Relaxed crystal structures

Rb2PdTe2 (Immm), relaxed in r2SCAN:
{"group": "Immm", "cell": {"a": 4.054, "b": 8.169, "c": 10.749}, "sites": [["Rb", "4i", 0, 0, 0.3014], ["Pd", "2b", 0, 0.5, 0.5], ["Te", "4g", 0, 0.2131, 0]]}

K2PdSe2 (Immm), relaxed in r2SCAN:
{"group": "Immm", "cell": {"a": 3.769, "b": 7.432, "c": 9.68}, "sites": [["K", "4i", 0, 0, 0.3034], ["Pd", "2b", 0, 0.5, 0.5], ["Se", "4g", 0, 0.2209, 0]]}

Ba2PdP2 (Immm), relaxed in r2SCAN:
{"group": "Immm", "cell": {"a": 3.944, "b": 7.018, "c": 9.306}, "sites": [["Ba", "4i", 0, 0, 0.3126], ["Pd", "2b", 0, 0.5, 0.5], ["P", "4g", 0, 0.2117, 0]]}

Na2PdTe2 (Immm), relaxed in r2SCAN:
{"group": "Immm", "cell": {"a": 3.923, "b": 7.553, "c": 9.259}, "sites": [["Na", "4i", 0, 0, 0.2897], ["Pd", "2b", 0, 0.5, 0.5], ["Te", "4g", 0, 0.2367, 0]]}

K2PdP2 (Immm), relaxed in PBE:
{"group": "Immm", "cell": {"a": 4.071, "b": 5.221, "c": 10.709}, "sites": [["K", "4i", 0, 0, 0.2915], ["Pd", "2b", 0, 0.5, 0.5], ["P", "4g", 0, 0.2693, 0]]}

Na2PdSe2 (Immm), relaxed in r2SCAN:
{"group": "Immm", "cell": {"a": 3.67, "b": 7.008, "c": 8.666}, "sites": [["Na", "4i", 0, 0, 0.2962], ["Pd", "2b", 0, 0.5, 0.5], ["Se", "4g", 0, 0.2387, 0]]}

K2PdH2 (Immm), relaxed in PBE:
{"group": "Immm", "cell": {"a": 3.076, "b": 6.284, "c": 9.793}, "sites": [["K", "4i", 0, 0, 0.3222], ["Pd", "2b", 0, 0.5, 0.5], ["H", "4g", 0, 0.1756, 0]]}

Tl2PdSe2 (Immm), relaxed in r2SCAN:
{"group": "Immm", "cell": {"a": 3.721, "b": 7.574, "c": 9.465}, "sites": [["Tl", "4i", 0, 0, 0.3007], ["Pd", "2b", 0, 0.5, 0.5], ["Se", "4g", 0, 0.2194, 0]]}

Cs2PdTe2 (Immm), relaxed in r2SCAN:
{"group": "Immm", "cell": {"a": 4.096, "b": 8.431, "c": 11.306}, "sites": [["Cs", "4i", 0, 0, 0.3041], ["Pd", "2b", 0, 0.5, 0.5], ["Te", "4g", 0, 0.2046, 0]]}

Li2PdSe2 (Immm), relaxed in r2SCAN:
{"group": "Immm", "cell": {"a": 3.609, "b": 6.783, "c": 7.816}, "sites": [["Li", "4i", 0, 0, 0.2849], ["Pd", "2b", 0, 0.5, 0.5], ["Se", "4g", 0, 0.2491, 0]]}
